Relaxed crystal structures

Li3LaP2 (P-3m1), relaxed in r2SCAN:
{"group": "P-3m1", "cell": {"a": 4.239, "c": 6.9}, "sites": [["Li", "2d", "1/3", "2/3", 0.3625], ["Li", "1b", 0, 0, 0.5], ["La", "1a", 0, 0, 0], ["P", "2d", "1/3", "2/3", 0.7375]]}

LiYCu2P2 (P-3m1), relaxed in r2SCAN:
{"group": "P-3m1", "cell": {"a": 3.963, "c": 6.606}, "sites": [["Cu", "2d", "1/3", "2/3", 0.3303], ["Y", "1a", 0, 0, 0], ["Li", "1b", 0, 0, 0.5], ["P", "2d", "1/3", "2/3", 0.7366]]}

NaScBe4P4 (P-3m1), relaxed in r2SCAN:
{"group": "P-3m1", "cell": {"a": 3.655, "c": 13.093}, "sites": [["Sc", "1a", 0, 0, 0], ["Na", "1b", 0, 0, 0.5], ["Be", "2d", "1/3", "2/3", 0.1825], ["Be", "2d", "1/3", "2/3", 0.6872], ["P", "2d", "1/3", "2/3", 0.3452], ["P", "2d", "1/3", "2/3", 0.8765]]}

NaBe4P3 (P-3m1), relaxed in r2SCAN:
{"group": "P-3m1", "cell": {"a": 3.615, "c": 10.303}, "sites": [["Na", "1a", 0, 0, 0], ["Be", "2c", 0, 0, 0.2657], ["Be", "2d", "1/3", "2/3", 0.4096], ["P", "2d", "1/3", "2/3", 0.2087], ["P", "1b", 0, 0, 0.5]]}

CaBe2Al2P4 (P-3m1), relaxed in r2SCAN:
{"group": "P-3m1", "cell": {"a": 3.764, "c": 13.257}, "sites": [["Ca", "1a", 0, 0, 0], ["Al", "2d", "1/3", "2/3", 0.7787], ["Be", "2d", "1/3", "2/3", 0.4251], ["P", "2d", "1/3", "2/3", 0.1441], ["P", "2d", "1/3", "2/3", 0.6061]]}

CaBe2AsP (P-3m1), relaxed in r2SCAN:
{"group": "P-3m1", "cell": {"a": 3.809, "c": 13.391}, "sites": [["Ca", "2c", 0, 0, 0.2446], ["Be", "2d", "1/3", "2/3", 0.9399], ["Be", "2d", "1/3", "2/3", 0.4375], ["P", "2d", "1/3", "2/3", 0.106], ["As", "2d", "1/3", "2/3", 0.6117]]}
